Relaxed crystal structures

Mn2Co2Al7 (C2/m), relaxed in r2SCAN:
{"group": "C2/m", "cell": {"a": 6.356, "b": 7.558, "c": 6.446, "beta": 104.35}, "sites": [["Mn", "4i", 0.39, 0, 0.6539], ["Co", "4g", 0, 0.2998, 0], ["Al", "2c", 0, 0, 0.5], ["Al", "4i", 0.1806, 0, 0.94], ["Al", "8j", 0.2121, 0.3004, 0.6938]]}
